Relaxed surfaces of Zr8C4O (P-4m2)

Miller indices refer to the conventional cell with roughly a = 4.6 Å, c = 9.6 Å. A slab's termination, or an adsorbate's site, needn't be the most stable one. Unless it was free, the lattice is the bulk crystal's, which may come from another functional.

A (100) slab with H added as an adsorbate (C16HO4Zr32), relaxed in RPBE with the first 26 atoms held:
53
Lattice="9.3278 0 0 0 9.6393 0 0 0 21.9958" pbc="T T F"
O 2.332 0.002 6.244
O 6.996 0.002 6.244
C 2.332 4.804 6.168
C 6.996 4.804 6.168
C 0 7.267 6.214
C 4.664 7.267 6.214
Zr 0 5.001 6.314
Zr 4.664 5.001 6.314
Zr 2.332 2.557 6.359
Zr 6.996 2.557 6.359
Zr 2.332 7.159 6.421
Zr 6.996 7.159 6.421
Zr 0 9.475 6.367
Zr 4.664 9.475 6.367
C 0 0 8.582
C 4.664 0 8.582
Zr 2.332 0.138 8.582
Zr 6.996 0.138 8.582
Zr 0 2.328 8.582
Zr 4.664 2.328 8.582
C 2.332 2.365 8.582
C 6.996 2.365 8.582
Zr 2.332 4.692 8.582
Zr 6.996 4.692 8.582
Zr 0 7.311 8.582
Zr 4.664 7.311 8.582
O 2.332 0.023 10.877
O 6.995 0.019 10.881
Zr 2.332 2.489 10.885
Zr 6.996 2.487 10.888
C 2.332 4.792 10.914
C 6.996 4.789 10.923
Zr 0 4.936 10.935
Zr 4.665 4.937 10.933
Zr 2.332 7.113 10.857
Zr 6.996 7.104 10.93
C 0.002 7.258 10.916
C 4.662 7.258 10.916
Zr 0 9.514 10.876
Zr 4.665 9.515 10.876
H 2.332 7.324 13.022
Zr 2.332 0.125 13.061
Zr 6.996 0.112 13.07
Zr 2.335 4.626 13.125
Zr 6.997 4.627 13.129
Zr 0 2.236 13.246
Zr 4.673 7.353 13.151
Zr 9.318 7.354 13.151
Zr 4.665 2.236 13.25
C 2.332 2.376 13.265
C 6.996 2.367 13.271
C 0.004 9.619 13.291
C 4.66 9.619 13.292

A (100) slab with H added as an adsorbate (C16HO4Zr32), relaxed in RPBE with the first 26 atoms held:
53
Lattice="9.3278 0 0 0 9.6393 0 0 0 21.9958" pbc="T T F"
O 2.332 0.002 6.244
O 6.996 0.002 6.244
C 2.332 4.804 6.168
C 6.996 4.804 6.168
C 0 7.267 6.214
C 4.664 7.267 6.214
Zr 0 5.001 6.314
Zr 4.664 5.001 6.314
Zr 2.332 2.557 6.359
Zr 6.996 2.557 6.359
Zr 2.332 7.159 6.421
Zr 6.996 7.159 6.421
Zr 0 9.475 6.367
Zr 4.664 9.475 6.367
C 0 0 8.582
C 4.664 0 8.582
Zr 2.332 0.138 8.582
Zr 6.996 0.138 8.582
Zr 0 2.328 8.582
Zr 4.664 2.328 8.582
C 2.332 2.365 8.582
C 6.996 2.365 8.582
Zr 2.332 4.692 8.582
Zr 6.996 4.692 8.582
Zr 0 7.311 8.582
Zr 4.664 7.311 8.582
O 2.333 0.018 10.877
O 6.995 0.018 10.877
Zr 2.335 2.483 10.886
Zr 6.993 2.483 10.886
C 2.33 4.791 10.916
C 6.998 4.791 10.916
Zr 0 4.93 10.889
Zr 4.664 4.935 10.944
Zr 2.333 7.106 10.908
Zr 6.995 7.106 10.908
C 0 7.259 10.915
C 4.664 7.26 10.924
Zr 0 9.512 10.875
Zr 4.664 9.512 10.876
Zr 2.331 0.112 13.07
Zr 6.997 0.112 13.07
Zr 2.336 4.637 13.126
Zr 6.992 4.637 13.126
H 0 4.933 13.097
Zr 0 7.358 13.146
Zr 0 2.226 13.214
Zr 4.664 2.237 13.237
Zr 4.664 7.36 13.156
C 2.329 2.363 13.269
C 6.998 2.363 13.269
C 0 9.617 13.289
C 4.664 9.614 13.289

A (100) slab with H added as an adsorbate (C16HO4Zr32), relaxed in RPBE with the first 26 atoms held:
53
Lattice="9.3278 0 0 0 9.6393 0 0 0 21.9958" pbc="T T F"
Zr 0 2.254 6.243
Zr 4.664 2.254 6.243
C 2.332 2.38 6.221
C 6.996 2.38 6.221
C 0 9.623 6.188
C 4.664 9.623 6.188
Zr 0 7.359 6.333
Zr 4.664 7.359 6.333
Zr 2.332 0.12 6.405
Zr 6.996 0.12 6.405
Zr 2.332 4.655 6.367
Zr 6.996 4.655 6.367
O 2.332 0 8.582
O 6.996 0 8.582
Zr 2.332 2.519 8.582
Zr 6.996 2.519 8.582
C 2.332 4.82 8.582
C 6.996 4.82 8.582
Zr 0 4.948 8.582
Zr 4.664 4.948 8.582
Zr 2.332 7.121 8.582
Zr 6.996 7.121 8.582
C 0 7.274 8.582
C 4.664 7.274 8.582
Zr 0 9.501 8.582
Zr 4.664 9.501 8.582
C 0 0.01 10.923
C 4.664 0.01 10.914
Zr 2.333 0.144 10.875
Zr 6.995 0.144 10.875
Zr 0 2.332 10.934
Zr 4.664 2.339 10.891
C 2.33 2.4 10.942
C 6.997 2.4 10.942
Zr 2.325 4.719 10.879
Zr 7.003 4.719 10.879
Zr 0 7.3 10.877
Zr 4.664 7.301 10.873
H 4.664 2.255 13.09
Zr 2.317 2.568 13.139
Zr 7.011 2.568 13.139
Zr 2.333 7.172 13.061
Zr 6.995 7.172 13.061
Zr 0 9.478 13.119
Zr 4.664 9.47 13.106
Zr 0 5.018 13.183
Zr 4.664 5.033 13.153
O 2.334 9.638 13.243
O 6.994 9.638 13.243
C 2.333 4.821 13.316
C 6.995 4.821 13.316
C 0 7.274 13.261
C 4.664 7.265 13.264

A (100) slab with H added as an adsorbate (C16HO4Zr32), relaxed in RPBE with the first 26 atoms held:
53
Lattice="9.3278 0 0 0 9.6393 0 0 0 21.9958" pbc="T T F"
Zr 0 2.254 6.243
Zr 4.664 2.254 6.243
C 2.332 2.38 6.221
C 6.996 2.38 6.221
C 0 9.623 6.188
C 4.664 9.623 6.188
Zr 0 7.359 6.333
Zr 4.664 7.359 6.333
Zr 2.332 0.12 6.405
Zr 6.996 0.12 6.405
Zr 2.332 4.655 6.367
Zr 6.996 4.655 6.367
O 2.332 0 8.582
O 6.996 0 8.582
Zr 2.332 2.519 8.582
Zr 6.996 2.519 8.582
C 2.332 4.82 8.582
C 6.996 4.82 8.582
Zr 0 4.948 8.582
Zr 4.664 4.948 8.582
Zr 2.332 7.121 8.582
Zr 6.996 7.121 8.582
C 0 7.274 8.582
C 4.664 7.274 8.582
Zr 0 9.501 8.582
Zr 4.664 9.501 8.582
C 0.001 0.012 10.911
C 4.668 0.01 10.911
Zr 2.335 0.138 10.862
Zr 6.999 0.15 10.869
Zr 4.67 2.336 10.93
Zr 9.325 2.335 10.933
C 2.335 2.391 10.936
C 6.997 2.405 10.943
Zr 2.324 4.708 10.909
Zr 6.999 4.727 10.874
Zr 0.012 7.307 10.877
Zr 4.647 7.302 10.876
Zr 6.996 7.201 13.027
Zr 2.351 2.474 13.105
Zr 7.003 2.59 13.139
Zr 4.707 5.044 13.144
Zr 9.28 5.054 13.142
Zr 2.335 7.217 13.072
Zr 4.68 9.497 13.108
Zr 9.319 9.502 13.11
O 2.337 0.031 13.232
O 6.997 9.637 13.224
C 6.999 4.843 13.315
C 0.005 7.298 13.256
C 4.666 7.294 13.256
C 2.348 4.842 13.384
H 1.974 4.419 14.385

A (100) slab with S added as an adsorbate (C16O4SZr32), relaxed in RPBE with the first 26 atoms held:
53
Lattice="9.3278 0 0 0 9.6393 0 0 0 21.9958" pbc="T T F"
O 2.332 0.002 6.244
O 6.996 0.002 6.244
C 2.332 4.804 6.168
C 6.996 4.804 6.168
C 0 7.267 6.214
C 4.664 7.267 6.214
Zr 0 5.001 6.314
Zr 4.664 5.001 6.314
Zr 2.332 2.557 6.359
Zr 6.996 2.557 6.359
Zr 2.332 7.159 6.421
Zr 6.996 7.159 6.421
Zr 0 9.475 6.367
Zr 4.664 9.475 6.367
C 0 0 8.582
C 4.664 0 8.582
Zr 2.332 0.138 8.582
Zr 6.996 0.138 8.582
Zr 0 2.328 8.582
Zr 4.664 2.328 8.582
C 2.332 2.365 8.582
C 6.996 2.365 8.582
Zr 2.332 4.692 8.582
Zr 6.996 4.692 8.582
Zr 0 7.311 8.582
Zr 4.664 7.311 8.582
O 2.33 0.015 10.88
O 6.998 0.015 10.88
Zr 2.324 2.489 10.882
Zr 7.003 2.489 10.882
C 2.335 4.795 10.934
C 6.993 4.795 10.934
Zr 4.664 4.93 10.889
Zr 2.343 7.114 10.909
Zr 6.985 7.114 10.909
C 0 7.257 10.949
C 4.664 7.254 10.916
Zr 0 9.522 10.869
Zr 4.664 9.504 10.874
Zr 0 4.935 10.997
Zr 2.32 0.11 13.069
Zr 7.008 0.11 13.069
Zr 4.664 2.205 13.235
C 2.359 2.339 13.234
C 6.969 2.339 13.234
Zr 2.458 4.6 13.16
Zr 6.87 4.6 13.16
Zr 0 7.423 13.179
Zr 4.664 7.355 13.151
C 0 0.001 13.339
Zr 0 2.284 13.254
C 4.664 9.6 13.286
S 0 4.882 13.858

A (100) slab with S added as an adsorbate (C16O4SZr32), relaxed in RPBE with the first 26 atoms held:
53
Lattice="9.3278 0 0 0 9.6393 0 0 0 21.9958" pbc="T T F"
Zr 0 2.254 6.243
Zr 4.664 2.254 6.243
C 2.332 2.38 6.221
C 6.996 2.38 6.221
C 0 9.623 6.188
C 4.664 9.623 6.188
Zr 0 7.359 6.333
Zr 4.664 7.359 6.333
Zr 2.332 0.12 6.405
Zr 6.996 0.12 6.405
Zr 2.332 4.655 6.367
Zr 6.996 4.655 6.367
O 2.332 0 8.582
O 6.996 0 8.582
Zr 2.332 2.519 8.582
Zr 6.996 2.519 8.582
C 2.332 4.82 8.582
C 6.996 4.82 8.582
Zr 0 4.948 8.582
Zr 4.664 4.948 8.582
Zr 2.332 7.121 8.582
Zr 6.996 7.121 8.582
C 0 7.274 8.582
C 4.664 7.274 8.582
Zr 0 9.501 8.582
Zr 4.664 9.501 8.582
C 0 0.006 10.915
C 4.664 0.012 10.946
Zr 2.323 0.143 10.88
Zr 7.004 0.143 10.88
Zr 0 2.341 10.897
Zr 2.339 4.72 10.87
Zr 6.988 4.72 10.87
Zr 0 7.295 10.858
Zr 4.664 7.285 10.868
Zr 4.664 2.326 11.023
C 2.33 2.4 10.968
C 6.997 2.4 10.968
Zr 2.349 7.169 13.039
Zr 6.979 7.169 13.039
Zr 0 5.046 13.148
Zr 4.665 9.428 13.133
Zr 0 9.458 13.109
Zr 2.196 2.634 13.175
Zr 7.131 2.633 13.175
Zr 4.664 4.981 13.193
C 0 7.28 13.22
O 2.292 9.549 13.203
O 7.033 9.549 13.203
C 2.292 4.859 13.274
C 7.036 4.859 13.274
C 4.664 7.244 13.296
S 4.663 2.364 13.843

A (100) slab with CO added as an adsorbate (C17O5Zr32), relaxed in RPBE with the first 26 atoms held:
54
Lattice="9.3278 0 0 0 9.6393 0 0 0 21.9958" pbc="T T F"
O 2.332 0.002 6.244
O 6.996 0.002 6.244
C 2.332 4.804 6.168
C 6.996 4.804 6.168
C 0 7.267 6.214
C 4.664 7.267 6.214
Zr 0 5.001 6.314
Zr 4.664 5.001 6.314
Zr 2.332 2.557 6.359
Zr 6.996 2.557 6.359
Zr 2.332 7.159 6.421
Zr 6.996 7.159 6.421
Zr 0 9.475 6.367
Zr 4.664 9.475 6.367
C 0 0 8.582
C 4.664 0 8.582
Zr 2.332 0.138 8.582
Zr 6.996 0.138 8.582
Zr 0 2.328 8.582
Zr 4.664 2.328 8.582
C 2.332 2.365 8.582
C 6.996 2.365 8.582
Zr 2.332 4.692 8.582
Zr 6.996 4.692 8.582
Zr 0 7.311 8.582
Zr 4.664 7.311 8.582
O 2.329 0.012 10.888
O 6.996 0.009 10.893
Zr 2.345 2.497 10.887
Zr 6.987 2.489 10.887
C 2.336 4.795 10.936
C 6.988 4.804 10.93
Zr 4.66 4.942 10.949
Zr 2.331 7.12 10.905
Zr 6.982 7.115 10.908
C 9.323 7.248 10.93
C 4.658 7.257 10.933
Zr 0 9.511 10.876
Zr 4.66 9.512 10.879
Zr 0.003 4.936 10.992
Zr 2.298 0.123 13.07
Zr 7.018 0.116 13.08
C 6.96 2.349 13.246
Zr 9.306 2.332 13.158
C 2.339 2.365 13.234
Zr 2.223 4.633 13.212
Zr 6.996 4.613 13.165
Zr 0.054 7.275 13.206
Zr 4.655 7.379 13.154
Zr 4.657 2.222 13.286
C 4.653 9.622 13.305
C 9.322 9.589 13.307
C 9.269 4.743 13.412
O 0.648 5.6 14.416

A (100) slab with CO added as an adsorbate (C17O5Zr32), relaxed in RPBE with the first 26 atoms held:
54
Lattice="9.3278 0 0 0 9.6393 0 0 0 21.9958" pbc="T T F"
Zr 0 2.254 6.243
Zr 4.664 2.254 6.243
C 2.332 2.38 6.221
C 6.996 2.38 6.221
C 0 9.623 6.188
C 4.664 9.623 6.188
Zr 0 7.359 6.333
Zr 4.664 7.359 6.333
Zr 2.332 0.12 6.405
Zr 6.996 0.12 6.405
Zr 2.332 4.655 6.367
Zr 6.996 4.655 6.367
O 2.332 0 8.582
O 6.996 0 8.582
Zr 2.332 2.519 8.582
Zr 6.996 2.519 8.582
C 2.332 4.82 8.582
C 6.996 4.82 8.582
Zr 0 4.948 8.582
Zr 4.664 4.948 8.582
Zr 2.332 7.121 8.582
Zr 6.996 7.121 8.582
C 0 7.274 8.582
C 4.664 7.274 8.582
Zr 0 9.501 8.582
Zr 4.664 9.501 8.582
C 0.011 0.016 10.942
C 4.668 0.006 10.922
Zr 2.347 0.143 10.877
Zr 6.989 0.136 10.884
Zr 4.669 2.332 10.936
Zr 2.358 4.72 10.875
Zr 6.976 4.716 10.877
Zr 0.004 7.302 10.88
Zr 4.662 7.29 10.865
Zr 0 2.319 11.015
C 2.342 2.397 10.953
C 6.992 2.404 10.983
Zr 7.039 7.178 13.044
Zr 0.035 4.944 13.119
Zr 2.309 7.178 13.063
Zr 4.683 9.461 13.116
Zr 2.35 2.602 13.169
Zr 7.13 2.587 13.233
Zr 4.678 5.02 13.204
C 4.672 7.27 13.238
O 6.911 9.524 13.174
Zr 0.01 9.574 13.165
O 2.35 9.622 13.226
C 7.006 4.83 13.267
C 2.382 4.858 13.275
C 0.015 7.296 13.269
C 0.074 2.476 13.357
O 8.799 1.673 14.426
